Relaxed structures: P4/mmm Sr2Nb5O9(001) on Pnma NiSi(001)

5 cells of Sr2Nb5O9(001) on 5 of NiSi(001), with [110] along [1-10]; the film is strained by +4.2% and −4.7% in the plane and +0.4% along its normal. The learned potential PET-MAD placed the film on the substrate, for up to three pairs of terminations. DFT then relaxed up to 6 Å on each side of the interface, with the rest of the substrate held and the rest of the film rigid, and the same atoms of each slab alone.

The strained slab of P4/mmm Sr2Nb5O9(001) alone (25 Nb, 45 O and 10 Sr atoms), relaxed in r2SCAN+rVV10:
80
Lattice="3.3285 5.109 0 -13.314 5.109 0 0 0 24" pbc="T T F"
O -1.267 2.64 6.974
O -7.59 3.152 6.971
O -3.595 4.171 6.971
O -9.919 4.684 6.974
O 0.398 5.197 6.971
O -5.925 5.706 6.974
O -12.249 6.215 6.971
O -1.928 6.728 6.974
O -8.255 7.239 6.971
O -10.583 8.771 6.974
Nb -0.933 0.598 7.065
Nb -5.593 3.664 7.065
Nb -1.598 4.685 7.065
Nb -10.252 6.729 7.065
Nb -6.258 7.751 7.065
Nb -1.266 2.639 9.027
Nb -7.589 3.153 9.023
Nb -3.595 4.174 9.023
Nb -9.921 4.682 9.027
Nb 0.399 5.196 9.023
Nb -5.926 5.704 9.027
Nb -12.249 6.218 9.023
Nb -1.932 6.726 9.026
Nb -8.255 7.24 9.023
Nb -10.586 8.77 9.026
O -3.264 2.13 9.11
O 0.731 3.152 9.111
O -7.923 5.195 9.111
O -3.929 6.217 9.111
O -8.589 9.283 9.111
Nb -0.933 0.596 11.053
Nb -5.593 3.661 11.053
Nb -1.599 4.683 11.053
Nb -10.253 6.726 11.053
Nb -6.259 7.748 11.053
O -1.265 2.64 11.205
O -7.59 3.151 11.199
O -3.596 4.173 11.199
O -9.919 4.683 11.205
O 0.398 5.194 11.199
O -5.924 5.705 11.205
O -12.25 6.216 11.199
O -1.93 6.727 11.205
O -8.256 7.238 11.199
O -10.584 8.77 11.205
Sr -3.254 2.142 12.932
Sr 0.74 3.164 12.932
Sr -7.914 5.207 12.932
Sr -3.92 6.229 12.932
Sr -8.579 9.294 12.932
O -0.941 0.588 13.144
O -5.601 3.653 13.144
O -1.607 4.675 13.144
O -10.261 6.718 13.144
O -6.267 7.74 13.144
Nb -0.932 0.599 15.103
O -1.263 2.639 15.105
O -7.594 3.154 15.105
Nb -5.592 3.664 15.103
O -3.6 4.176 15.105
O -9.917 4.683 15.105
Nb -1.598 4.686 15.103
O 0.394 5.198 15.105
O -5.923 5.704 15.105
O -12.254 6.22 15.105
Nb -10.252 6.73 15.103
O -1.928 6.726 15.105
O -8.26 7.242 15.105
Nb -6.258 7.751 15.103
O -10.583 8.77 15.105
Sr -3.245 2.154 16.738
Sr 0.749 3.176 16.738
Sr -7.905 5.22 16.738
Sr -3.911 6.241 16.738
Sr -8.571 9.307 16.738
O -0.953 0.569 17.057
O -5.613 3.634 17.057
O -1.619 4.656 17.057
O -10.273 6.699 17.057
O -6.279 7.721 17.057

The interface (25 Nb, 50 Ni, 45 O, 50 Si and 10 Sr atoms), relaxed in r2SCAN+rVV10:
180
Lattice="3.3285 5.109 0 -13.314 5.109 0 0 0 38.4" pbc="T T F"
Si -0.831 0.936 6.8
Si -10.816 6.045 6.8
Si -7.488 6.045 6.8
Si -4.159 6.045 6.8
Si -0.831 6.045 6.8
Ni -5.825 2.421 7.216
Ni -2.497 2.422 7.216
Ni 0.832 2.422 7.216
Ni -9.154 7.531 7.216
Ni -5.825 7.53 7.216
Ni -12.481 5.022 7.879
Ni -9.153 5.022 7.879
Ni -5.824 5.022 7.879
Ni -2.496 5.022 7.879
Ni 0.833 5.022 7.879
Si -7.489 3.463 8.354
Si -4.161 3.463 8.354
Si -0.832 3.463 8.354
Si -10.818 8.572 8.354
Si -7.489 8.572 8.354
Si -2.496 1.612 9.371
Si 0.832 1.612 9.371
Si -9.153 6.721 9.371
Si -5.825 6.721 9.371
Si -2.496 6.721 9.371
Ni -10.818 5.133 9.926
Ni -7.489 5.133 9.926
Ni -4.161 5.133 9.926
Ni -0.833 5.133 9.926
Ni 2.496 5.133 9.926
Ni -4.161 2.599 10.587
Ni -0.832 2.599 10.587
Ni -10.818 7.708 10.587
Ni -7.489 7.708 10.587
Ni -4.161 7.708 10.587
Si -9.153 4.193 11.184
Si -5.824 4.193 11.184
Si -2.496 4.193 11.184
Si 0.833 4.193 11.184
Si -9.153 9.302 11.184
Si -0.832 0.914 12.098
Si -10.818 6.023 12.098
Si -7.489 6.023 12.098
Si -4.161 6.023 12.098
Si -0.832 6.023 12.098
Ni -5.825 2.513 12.687
Ni -2.496 2.513 12.687
Ni 0.832 2.513 12.687
Ni -9.153 7.622 12.687
Ni -5.825 7.622 12.687
Ni -12.482 5.068 13.369
Ni -9.153 5.068 13.369
Ni -5.825 5.068 13.369
Ni -2.496 5.068 13.369
Ni 0.832 5.068 13.369
Si -7.489 3.469 13.958
Si -4.161 3.469 13.958
Si -0.832 3.469 13.958
Si -10.818 8.578 13.958
Si -7.489 8.578 13.958
Si -2.469 1.649 14.89
Si 0.885 1.633 14.871
Si -9.21 6.731 14.881
Si -5.852 6.741 14.877
Si -2.499 6.759 14.92
Ni -7.538 5.144 15.443
Ni 2.539 5.146 15.407
Ni -10.866 5.111 15.473
Ni -4.161 5.162 15.497
Ni -0.781 5.175 15.48
Ni -0.754 2.633 16.093
Ni -7.543 7.686 16.129
Ni -4.112 2.605 16.2
Ni -10.806 7.619 16.218
Ni -4.246 7.696 16.187
Si -9.266 4.158 16.738
Si -5.861 4.164 16.662
Si -2.421 4.191 16.662
Si 0.897 4.167 16.724
Si -9.162 9.209 16.784
Si -0.731 0.906 17.507
Si -7.548 5.965 17.623
Si -4.395 6.079 17.845
Si -0.625 6.049 17.86
Ni -5.842 2.325 18.051
Si -10.852 6.167 18.086
Ni -2.171 2.523 18.213
Ni 0.739 2.506 18.294
Ni -8.976 7.604 18.493
Ni -6.298 7.615 18.473
Si -7.631 3.384 18.615
Si -4.127 3.511 18.585
Ni -2.54 5.047 18.751
Ni -12.729 4.946 18.883
Ni -5.987 4.906 18.943
Ni -9.104 4.999 18.856
Ni 1.189 4.992 18.861
Si -0.722 3.882 19.272
Si -10.823 8.419 19.69
Si -7.562 9.095 19.729
O -10.938 8.069 21.377
O -7.415 8.986 21.431
Sr 0.515 0.881 21.547
O -6.09 5.134 21.546
Sr -8.659 6.591 21.549
Sr -4.755 7.314 21.507
O -1.933 1.881 21.693
Sr -4.133 3.372 21.66
O -2.266 6.331 21.682
Sr 0.034 4.903 21.924
O -8.424 4.581 23.239
O 0.287 2.673 23.396
Nb -6.423 5.056 23.436
O -10.776 6.083 23.384
O -6.709 7.135 23.408
Nb -1.699 2.135 23.536
Nb -10.416 4.043 23.456
O -2.057 4.112 23.547
O 2.053 5.084 23.532
Nb -10.988 8.166 23.518
O -6.114 3.075 23.612
O -4.38 5.593 23.583
Nb -2.441 6.132 23.553
O -9.042 8.558 23.599
O -3.72 1.58 23.727
O -10.32 4.093 25.386
O -6.458 5.165 25.417
O -11.091 8.075 25.419
O -1.626 2.021 25.479
O -2.406 6.144 25.502
Sr -4.111 3.538 25.593
Sr -12.699 5.629 25.604
Sr -8.701 6.612 25.625
Sr -4.753 7.592 25.598
Sr -0.059 4.632 25.651
O -3.725 1.518 27.39
O 0.269 2.54 27.39
O -6.053 3.051 27.391
O -2.059 4.073 27.391
O -8.385 4.584 27.39
O 1.935 5.095 27.391
O -4.39 5.605 27.39
O -10.713 6.117 27.391
O -6.719 7.139 27.391
O -9.05 8.671 27.39
Nb -1.726 2.03 27.524
Nb -10.381 4.074 27.524
Nb -6.386 5.095 27.524
Nb -2.392 6.117 27.524
Nb -11.046 8.161 27.524
O -4.058 3.562 29.447
O -0.064 4.584 29.447
O -12.712 5.606 29.447
O -8.718 6.628 29.447
O -4.724 7.649 29.447
Nb -3.723 1.52 29.582
Nb 0.271 2.542 29.582
Nb -6.052 3.044 29.583
Nb -2.058 4.066 29.583
Nb -8.383 4.586 29.582
Nb 1.936 5.087 29.583
Nb -4.388 5.607 29.582
Nb -10.712 6.109 29.583
Nb -6.718 7.131 29.583
Nb -9.048 8.673 29.582
Nb -1.726 2.037 31.537
Nb -10.38 4.081 31.537
Nb -6.385 5.103 31.537
Nb -2.391 6.124 31.537
Nb -11.045 8.168 31.537
O -3.726 1.523 31.644
O 0.268 2.545 31.644
O -6.055 3.055 31.645
O -2.061 4.077 31.645
O -8.386 4.589 31.644
O 1.933 5.099 31.645
O -4.392 5.611 31.644
O -10.715 6.12 31.645
O -6.721 7.142 31.645
O -9.052 8.676 31.644

The strained slab of P4/mmm Sr2Nb5O9(001) alone (25 Nb, 45 O and 10 Sr atoms), relaxed in r2SCAN+rVV10:
80
Lattice="3.3285 5.109 0 -13.314 5.109 0 0 0 24" pbc="T T F"
O -1.857 1.728 6.977
O -10.11 4.184 6.953
O -6.594 4.844 6.981
O -2.24 6.399 6.965
O -11.065 8.461 6.954
Sr 0.048 4.73 7.242
Sr -12.902 5.459 7.241
Sr -8.778 6.393 7.241
Sr -4.63 7.807 7.243
Sr -4.189 3.383 7.253
O -2.089 4.06 8.72
O -4.396 5.575 8.737
O 0.244 2.568 8.814
O -10.814 6.093 8.8
O -6.69 7.126 8.807
O -9.035 8.57 8.799
Nb -1.732 2.043 8.912
Nb -10.412 4.032 8.876
Nb -6.379 5.099 8.918
Nb -2.415 6.083 8.889
Nb -11.073 8.116 8.878
O -3.729 1.497 9.027
O -6.075 3.042 9.046
O -8.398 4.626 9.069
O 1.976 5.102 9.075
O -10.446 4.056 10.832
O -2.464 6.003 10.838
O -11.038 8.097 10.834
O -1.69 2.143 10.853
O -6.308 5.183 10.857
Sr -4.046 3.583 11.099
Sr -0.049 4.591 11.078
Sr -12.716 5.615 11.089
Sr -8.709 6.629 11.092
Sr -4.721 7.663 11.078
O -3.721 1.525 12.802
O 0.273 2.547 12.802
O -6.049 3.058 12.802
O -2.055 4.08 12.802
O -8.381 4.59 12.802
O 1.94 5.102 12.802
O -4.386 5.612 12.802
O -10.709 6.124 12.802
O -6.715 7.146 12.802
O -9.046 8.677 12.802
Nb -1.722 2.037 12.936
Nb -10.377 4.08 12.936
Nb -6.383 5.102 12.936
Nb -2.388 6.124 12.936
Nb -11.042 8.168 12.936
O -4.054 3.569 14.858
O -0.06 4.591 14.858
O -12.708 5.613 14.858
O -8.714 6.634 14.858
O -4.72 7.656 14.858
Nb -3.719 1.527 14.994
Nb 0.275 2.549 14.994
Nb -6.048 3.05 14.994
Nb -2.054 4.072 14.994
Nb -8.379 4.592 14.994
Nb 1.94 5.094 14.994
Nb -4.385 5.614 14.994
Nb -10.708 6.116 14.994
Nb -6.714 7.138 14.994
Nb -9.044 8.68 14.994
Nb -1.721 2.044 16.948
Nb -10.376 4.088 16.948
Nb -6.381 5.109 16.948
Nb -2.387 6.131 16.948
Nb -11.041 8.175 16.948
O -3.722 1.53 17.055
O 0.272 2.552 17.055
O -6.051 3.062 17.056
O -2.057 4.084 17.056
O -8.382 4.596 17.055
O 1.937 5.106 17.056
O -4.388 5.617 17.055
O -10.711 6.127 17.056
O -6.717 7.149 17.056
O -9.047 8.683 17.055
